Relaxed structures: W(110) on MgAl2O4(001) (spinel structure)

The metal film is strained to fit the substrate, and the learned potential PET-MAD placed it. DFT then relaxed the substrate's upper half and the film's two nearest planes, with the rest of the film rigid.

The substrate's slab alone (16 Al, 8 Mg and 32 O atoms), relaxed in r2SCAN+rVV10:
56
Lattice="5.7061 5.7061 0 -5.7061 5.7061 0 0 0 26.479" pbc="T T F"
O 0 2.95 5.5
O 0.004 5.427 5.535
O -0.007 8.838 5.535
O -0.004 11.315 5.502
Mg -1.418 1.421 5.718
Mg 1.419 1.432 5.716
O -2.769 3.023 5.719
O 2.767 3.025 5.738
O -2.94 5.535 5.719
O 2.936 5.534 5.738
Al -1.378 4.291 5.783
Al 1.39 4.299 5.802
Al -1.391 9.967 5.802
Al 1.378 9.973 5.784
Mg -0.001 7.133 6.464
O -4.114 4.265 7.608
O -1.593 4.294 7.608
O 1.6 4.295 7.634
O 4.105 4.264 7.634
Al -2.826 5.7 7.714
O -4.065 7.128 7.731
O 4.064 7.136 7.731
Al 2.826 8.565 7.715
Al 2.828 5.705 7.757
O -1.541 7.128 7.762
O 1.539 7.137 7.762
Al -2.83 8.56 7.757
Mg 0 4.28 8.686
Mg 0 9.986 8.686
Al -1.424 1.452 9.616
O -2.848 5.819 9.613
O 2.85 5.922 9.643
Al -4.28 7.108 9.617
O -2.849 8.345 9.644
O 2.849 8.446 9.612
O 0.015 0.173 9.741
O -0.015 2.679 9.74
Al -1.42 7.106 9.66
Al 1.422 7.16 9.658
O -0.014 5.872 9.767
O 0.015 8.394 9.767
Mg -2.852 4.28 10.908
O -1.254 1.345 11.636
O 1.255 1.511 11.635
Al -0.019 2.888 11.571
Al -0.008 5.656 11.59
Al 0.015 8.608 11.591
Al 0.02 11.376 11.572
Mg 2.849 2.861 11.658
Mg 2.861 5.698 11.657
O 1.258 7.046 11.654
O -1.254 7.22 11.655
O -1.147 4.276 11.838
O 1.148 9.991 11.84
O 1.33 4.278 11.869
O -1.328 9.99 11.871

The strained film alone (36 W atoms), relaxed in r2SCAN+rVV10:
36
Lattice="5.7061 5.7061 0 -5.7061 5.7061 0 0 0 26.479" pbc="T T F"
W 0.321 2.31 14.212
W -1.581 4.212 14.212
W 1.589 4.846 14.212
W 4.759 5.48 14.212
W -3.483 6.114 14.212
W -0.313 6.748 14.212
W 2.857 7.382 14.212
W -2.215 8.65 14.212
W 0.955 9.284 14.212
W -1.273 1.993 16.346
W 1.897 2.627 16.346
W -3.175 3.895 16.346
W -0.005 4.529 16.346
W 3.165 5.163 16.346
W -5.077 5.797 16.346
W -1.907 6.431 16.346
W 1.263 7.065 16.346
W -0.639 8.967 16.346
W 0.308 2.313 18.564
W -1.594 4.215 18.564
W 1.576 4.849 18.564
W 4.746 5.483 18.564
W -3.496 6.117 18.564
W -0.326 6.751 18.564
W 2.844 7.385 18.564
W -2.228 8.653 18.564
W 0.942 9.287 18.564
W -1.277 1.996 20.799
W 1.893 2.63 20.799
W -3.179 3.898 20.799
W -0.009 4.532 20.799
W 3.161 5.166 20.799
W -5.081 5.8 20.799
W -1.911 6.434 20.799
W 1.259 7.068 20.799
W -0.643 8.97 20.799
